Relaxed crystal structures

ErCu4Cd (F-43m), relaxed in PBE:
{"group": "F-43m", "cell": {"a": 7.197}, "sites": [["Er", "4a", 0, 0, 0], ["Cu", "16e", 0.6243, 0.6243, 0.6243], ["Cd", "4c", 0.25, 0.25, 0.25]]}

ErCuSn (P63mc), relaxed in PBE:
{"group": "P6_3mc", "cell": {"a": 4.522, "c": 7.221}, "sites": [["Er", "2a", 0, 0, 0], ["Cu", "2b", "1/3", "2/3", 0.3261], ["Sn", "2b", "1/3", "2/3", 0.7311]]}

ErAuGe (P63mc), relaxed in PBE:
{"group": "P6_3mc", "cell": {"a": 4.457, "c": 7.245}, "sites": [["Er", "2a", 0, 0, 0], ["Au", "2b", "1/3", "2/3", 0.2946], ["Ge", "2b", "1/3", "2/3", 0.7069]]}

ErAgSn (P63mc), relaxed in PBE:
{"group": "P6_3mc", "cell": {"a": 4.717, "c": 7.359}, "sites": [["Er", "2a", 0, 0, 0], ["Ag", "2b", "1/3", "2/3", 0.3163], ["Sn", "2b", "1/3", "2/3", 0.7213]]}

ErPtAs (P63mc), relaxed in PBE:
{"group": "P6_3mc", "cell": {"a": 4.29, "c": 7.541}, "sites": [["Er", "2a", 0, 0, 0], ["Pt", "2b", "1/3", "2/3", 0.2759], ["As", "2b", "1/3", "2/3", 0.7291]]}

ErAuSn (P63mc), relaxed in PBE:
{"group": "P6_3mc", "cell": {"a": 4.685, "c": 7.426}, "sites": [["Er", "2a", 0, 0, 0], ["Au", "2b", "1/3", "2/3", 0.3337], ["Sn", "2b", "1/3", "2/3", 0.728]]}

LiErSn (P63mc), relaxed in PBE:
{"group": "P6_3mc", "cell": {"a": 4.678, "c": 7.196}, "sites": [["Er", "2a", 0, 0, 0], ["Li", "2b", "1/3", "2/3", 0.2718], ["Sn", "2b", "1/3", "2/3", 0.7386]]}

LiErPtSn (P63mc), relaxed in PBE:
{"group": "P6_3mc", "cell": {"a": 4.741, "c": 7.955}, "sites": [["Er", "2a", 0, 0, 0], ["Pt", "2b", "1/3", "2/3", 0.406], ["Li", "2b", "1/3", "2/3", 0.0973], ["Sn", "2b", "1/3", "2/3", 0.7581]]}

ErIrGe3 (I4mm), relaxed in PBE:
{"group": "I4mm", "cell": {"a": 4.377, "c": 10.074}, "sites": [["Er", "2a", 0, 0, 0], ["Ir", "2a", 0, 0, 0.6588], ["Ge", "2a", 0, 0, 0.4232], ["Ge", "4b", 0, 0.5, 0.2674]]}

ErIrSi3 (I4mm), relaxed in PBE:
{"group": "I4mm", "cell": {"a": 4.176, "c": 9.792}, "sites": [["Er", "2a", 0, 0, 0], ["Ir", "2a", 0, 0, 0.6535], ["Si", "2a", 0, 0, 0.416], ["Si", "4b", 0, 0.5, 0.2675]]}

ErCuSn (F-43m), relaxed in PBE:
{"group": "F-43m", "cell": {"a": 6.436}, "sites": [["Er", "4a", 0, 0, 0], ["Sn", "4b", 0.5, 0.5, 0.5], ["Cu", "4c", 0.25, 0.25, 0.25]]}
